Relaxed structures from a DFT study of the aqueous cleavage of the Si-N bond of Si(NH2)3-NHSiH3 (a cluster model of silicon nitride) by water (helped by H3PO4); 3 further explicit waters

They can include metastable forms and fragments. Learned potentials proposed many of the starting structures.

The reactants' complex (21 H, 4 N, 8 O, 1 P and 2 Si atoms, singlet), relaxed in B3LYP-D4 in a continuum of water:
36
pbc="F F F"
N 3.045 0.756 -0.842
Si 1.616 1.042 0.008
N 1.259 -0.353 0.94
N 0.119 1.168 -1.026
N 1.731 2.585 0.729
Si 3.15 3.462 1.219
O 1.004 -2.664 -0.624
O -3.397 0.721 2.594
P -2.693 0.276 1.211
O -1.682 -0.87 1.672
O -3.718 -0.292 0.268
O -1.92 1.487 0.772
O -0.38 -1.175 -2.54
O -2.963 -1.845 -1.759
O -1.572 -3.086 0.288
H 3.312 -0.181 -1.136
H 3.518 1.474 -1.385
H 1.933 -0.585 1.671
H -3.967 0.034 2.979
H 0.164 1.964 -1.672
H -0.066 0.311 -1.605
H 0.85 3.012 1.022
H 3.989 2.682 2.165
H 4.001 3.807 0.052
H 2.695 4.707 1.881
H 1.788 -3.233 -0.626
H 1.226 -1.872 -0.061
H 0.311 -0.436 1.322
H -1.687 -1.73 1.133
H -0.731 1.313 -0.412
H -1.315 -1.407 -2.343
H 0.149 -1.801 -1.999
H -3.315 -1.224 -1.062
H -3.718 -2.118 -2.3
H -2.097 -2.849 -0.509
H -0.637 -3.078 -0.023

The products' complex (21 H, 4 N, 8 O, 1 P and 2 Si atoms, singlet), relaxed in B3LYP-D4 in a continuum of water:
36
pbc="F F F"
N -2.56 1.748 -1.035
Si -2.295 -0.055 -0.257
N -1.044 0.779 0.984
N -1.87 -1.787 0.545
N 3.36 1.733 -0.789
Si 4.742 0.965 -1.545
O -3.496 0.288 0.947
O 1.381 -1.444 -1.031
P 1.932 -1.43 0.473
O 1.947 0.125 0.872
O 0.916 -2.071 1.393
O 3.313 -2.006 0.444
O -0.938 -0.273 -1.35
O -3.368 -0.78 -1.406
O -0.329 -0.793 3.414
H -3.156 2.345 -0.454
H -1.688 2.257 -1.205
H -1.001 0.284 1.89
H -0.074 0.81 0.649
H -0.88 -1.909 0.829
H -2.443 -1.986 1.37
H 3.589 2.534 -0.194
H 4.237 -0.173 -2.345
H 5.512 1.874 -2.436
H 5.637 0.491 -0.464
H -4.294 -0.255 0.899
H -1.313 1.739 1.213
H 2.635 2.041 -1.444
H 2.504 0.709 0.253
H -2.069 -2.525 -0.134
H -1.231 -0.547 -2.23
H 0.478 -1.004 -1.135
H -4.31 -0.626 -1.257
H -3.025 1.665 -1.944
H -0.983 -1.424 3.749
H 0.183 -1.298 2.729

An intermediate (21 H, 4 N, 8 O, 1 P and 2 Si atoms, singlet), relaxed in B3LYP-D4 in a continuum of water:
36
pbc="F F F"
N 1.729 -1.563 0.5
Si 0.808 0.048 -0.157
N -0.144 1.709 -0.555
N 0.847 0.624 1.744
N 0.724 -0.551 -1.861
Si 1.894 -0.202 -3.081
O 2.329 0.821 -0.451
O -2.96 -1.313 -0.662
P -2.204 -0.637 0.585
O -2.52 -1.47 1.799
O -0.687 -0.78 0.238
O -2.585 0.83 0.649
O -0.069 -1.972 2.937
O -1.435 2.423 2.489
O -1.918 -0.12 -2.842
H 1.267 -1.973 1.323
H 2.702 -1.369 0.754
H 2.509 1.657 -0.003
H 0.253 2.536 -0.1
H 0.612 -0.172 2.357
H 0.16 1.356 1.989
H -0.126 1.899 -1.559
H 3.287 -0.656 -2.806
H 1.465 -0.902 -4.325
H 1.94 1.251 -3.379
H -0.995 -1.849 2.603
H -1.135 1.646 -0.266
H 0.337 -1.493 -1.934
H -0.966 -0.153 -2.554
H 1.764 0.97 2.042
H -0.156 -2.233 3.865
H 1.757 -2.292 -0.217
H -1.942 1.828 1.875
H -1.721 2.171 3.379
H -2.146 0.822 -2.851
H -2.674 -0.891 -1.521

An intermediate (21 H, 4 N, 8 O, 1 P and 2 Si atoms, singlet), relaxed in B3LYP-D4 in a continuum of water:
36
pbc="F F F"
N -0.659 -1.294 0.376
Si -0.357 0.295 1.073
N 0.382 -0.57 2.681
N -1.488 1.17 2.006
N 1.216 1.022 0.711
Si 1.48 2.744 0.847
O -2.341 -1.278 -2.79
O 1.212 -1.889 -1.427
P 1.38 -0.68 -2.463
O 0.031 0.018 -2.588
O 2.036 -1.173 -3.706
O 2.381 0.339 -1.733
O -3.518 0.496 -1.113
O -1.054 1.09 -0.486
O 2.648 -1.767 1.152
H -1.481 -1.351 -0.225
H -0.688 -2.088 1.015
H 0.749 0.11 3.355
H -0.299 -1.147 3.187
H 1.17 -1.183 2.418
H -1.575 1.095 3.014
H 1.978 0.654 -0.871
H 1.315 3.252 2.235
H 2.873 3.022 0.418
H 0.535 3.468 -0.031
H -2.627 -1.275 -3.716
H -1.443 -0.856 -2.79
H 0.48 -1.7 -0.724
H 2.374 -1.909 0.225
H 1.989 0.509 1.144
H -3.987 0.022 -0.41
H -3.225 -0.204 -1.755
H -0.596 0.755 -1.33
H -2.04 0.933 -0.649
H 3.291 -2.467 1.336
H -2.143 1.837 1.61

An intermediate (21 H, 4 N, 8 O, 1 P and 2 Si atoms, singlet), relaxed in B3LYP-D4 in a continuum of water:
36
pbc="F F F"
N -3.513 -0.335 0.251
Si -1.818 -0.272 0.158
N -0.897 -0.06 1.758
N -1.661 -2.175 0.397
N -0.789 -0.276 -1.215
Si -0.685 0.852 -2.53
O 2.252 1.752 0.519
O 3.226 -2.729 1.466
P 2.083 -1.945 0.582
O 2.717 -1.599 -0.757
O 1.694 -0.699 1.393
O 0.958 -2.963 0.501
O -1.911 1.617 0.007
O 0.008 3.088 0.594
O 3.044 0.746 -1.936
H -4.133 0.455 0.102
H -4.027 -1.209 0.311
H 0.133 -0.332 1.639
H -0.908 0.901 2.115
H -2.135 -2.524 1.238
H -2.083 -2.675 -0.393
H -0.291 -1.146 -1.4
H 0.053 0.165 -3.618
H 0.038 2.099 -2.185
H -2.029 1.235 -3.035
H 2.556 1.573 -0.401
H 2.068 0.836 0.873
H -1.27 -0.648 2.512
H -0.656 -2.498 0.454
H 4.037 -2.204 1.568
H -1.083 2.238 0.257
H -2.707 2.078 0.318
H -0.083 3.398 1.509
H 0.881 2.575 0.561
H 3.992 0.834 -2.109
H 2.938 -0.152 -1.503

An intermediate (21 H, 4 N, 8 O, 1 P and 2 Si atoms, singlet), relaxed in B3LYP-D4 in a continuum of water:
36
pbc="F F F"
N 1.175 -1.168 -1.487
Si -0.582 -0.81 -0.667
N -2.236 -0.271 0.239
N -0.566 0.749 -1.493
N -1.288 -2.208 -1.398
Si -2.853 -2.946 -1.335
O 0.119 0.764 3.074
O 3.102 3.498 0.067
P 2.202 2.216 0.463
O 2.733 0.982 -0.227
O 0.769 2.583 -0.129
O 2.17 2.214 1.963
O 2.758 -1.263 1.272
O 0.077 -0.939 0.857
O -1.609 2.311 1.562
H 1.154 -1.189 -2.511
H 1.592 -2.055 -1.187
H -3.05 -0.133 -0.369
H -2.518 -0.923 0.978
H -1.465 1.22 -1.603
H -0.105 0.771 -2.403
H -0.651 -2.74 -1.992
H -2.826 -4.135 -2.217
H -3.922 -2.018 -1.793
H -3.22 -3.367 0.044
H 0.012 0.089 2.369
H 0.891 1.292 2.753
H 3.232 3.6 -0.89
H 0.295 1.838 -0.67
H 1.832 -0.417 -1.207
H 2.902 -0.397 0.811
H 2.92 -1.082 2.21
H 1.033 -1.155 0.981
H -0.901 2.628 0.97
H -2.078 0.64 0.714
H -1.099 1.822 2.25

An intermediate (21 H, 4 N, 8 O, 1 P and 2 Si atoms, singlet), relaxed in B3LYP-D4 in a continuum of water:
36
pbc="F F F"
N 1.973 0.201 -2.154
Si 1.627 -0.117 -0.259
N 1.263 -0.507 1.632
N 3.014 -1.094 -0.177
N 0.003 -0.901 -0.689
Si -0.049 -2.697 -0.907
O 1.434 1.495 -0.043
O -2.295 1.7 3.119
P -1.735 1.526 1.591
O -1.534 0.015 1.372
O -0.41 2.274 1.62
O -2.774 2.11 0.649
O -0.782 0.726 -2.865
O -1.947 2.877 -1.748
O -1.796 -1.945 3.201
H 2.214 -0.637 -2.694
H 1.152 0.622 -2.618
H 0.762 1.817 0.639
H 1.866 0.055 2.241
H -0.38 -0.431 -1.545
H 3.658 -1.231 -0.951
H 1.408 -1.485 1.902
H 0.834 -3.02 -2.044
H -1.455 -3.053 -1.185
H 0.429 -3.294 0.355
H -1.238 1.526 -2.483
H 0.283 -0.276 1.87
H -3.172 1.304 3.244
H -0.688 -0.606 0.066
H 3.356 -1.525 0.676
H -1.323 0.437 -3.614
H 2.752 0.857 -2.271
H -1.285 3.57 -1.605
H -2.246 2.609 -0.829
H -1.216 -1.714 3.941
H -1.701 -1.191 2.563

An intermediate (21 H, 4 N, 8 O, 1 P and 2 Si atoms, singlet), relaxed in B3LYP-D4 in a continuum of water:
36
pbc="F F F"
N -0.729 1.189 1.427
Si -0.296 -0.508 1.444
N -1.319 -1.78 1.956
N 0.39 -0.281 3.276
N -0.937 -0.69 -0.435
Si -2.697 -0.66 -0.82
O -1.764 2.383 -1.369
O 2.706 3.097 -1.607
P 1.856 2.103 -0.891
O 1.173 2.811 0.368
O 0.764 1.395 -1.681
O 2.826 0.989 -0.261
O 1.276 -0.832 0.958
O 1.423 -0.759 -3.162
O 1.383 -2.527 -1.122
H -0.945 1.617 2.327
H -1.438 1.496 0.76
H -2.233 2.341 -2.215
H -1.772 -2.434 1.324
H -0.329 -0.042 3.968
H 0.847 -1.136 3.609
H -1.329 -2.133 2.909
H -2.877 -0.309 -2.243
H -3.378 0.29 0.077
H -3.172 -2.039 -0.573
H -0.546 -1.571 -0.794
H -0.417 0.044 -0.955
H -0.839 2.105 -1.574
H 2.272 -0.588 -3.597
H 1.099 0.458 3.324
H 1.378 -1.495 0.224
H 2.316 0.302 0.251
H 1.218 0.072 -2.656
H 0.481 2.215 0.816
H 2.102 -3.176 -1.145
H 1.503 -1.949 -1.921
